Relaxed crystal structures

LuAlCO (P3m1), relaxed in r2SCAN:
{"group": "P3m1", "cell": {"a": 3.347, "c": 5.243}, "sites": [["Lu", "1a", 0, 0, 0], ["O", "1b", "1/3", "2/3", 0.2245], ["Al", "1b", "1/3", "2/3", 0.5679], ["C", "1c", "2/3", "1/3", 0.7186]]}

LuAlCO (R-3m), relaxed in r2SCAN:
{"group": "R-3m", "cell": {"a": 3.385, "c": 30.698}, "sites": [["Lu", "3a", 0, 0, 0], ["Lu", "3b", 0, 0, 0.5], ["O", "6c", 0, 0, 0.2991], ["Al", "6c", 0, 0, 0.2396], ["C", "6c", 0, 0, 0.1163]]}

LuAlCO (P-3m1), relaxed in r2SCAN:
{"group": "P-3m1", "cell": {"a": 3.382, "c": 20.498}, "sites": [["Lu", "1a", 0, 0, 0], ["O", "2d", "1/3", "2/3", 0.0512], ["Al", "2d", "1/3", "2/3", 0.1404], ["C", "2c", 0, 0, 0.1746], ["Lu", "2d", "1/3", "2/3", 0.749], ["O", "2d", "1/3", "2/3", 0.3015], ["Al", "2d", "1/3", "2/3", 0.3907], ["C", "2d", "1/3", "2/3", 0.5755], ["Lu", "1b", 0, 0, 0.5]]}

LuAlCO (P3m1), relaxed in r2SCAN:
{"group": "P3m1", "cell": {"a": 3.356, "c": 15.63}, "sites": [["Lu", "1a", 0, 0, 0], ["O", "1b", "1/3", "2/3", 0.073], ["Al", "1b", "1/3", "2/3", 0.1879], ["C", "1a", 0, 0, 0.2373], ["Lu", "1c", "2/3", "1/3", 0.3327], ["O", "1b", "1/3", "2/3", 0.4057], ["Al", "1b", "1/3", "2/3", 0.5205], ["C", "1c", "2/3", "1/3", 0.57], ["Lu", "1a", 0, 0, 0.6652], ["O", "1b", "1/3", "2/3", 0.7393], ["Al", "1b", "1/3", "2/3", 0.855], ["C", "1c", "2/3", "1/3", 0.9048]]}
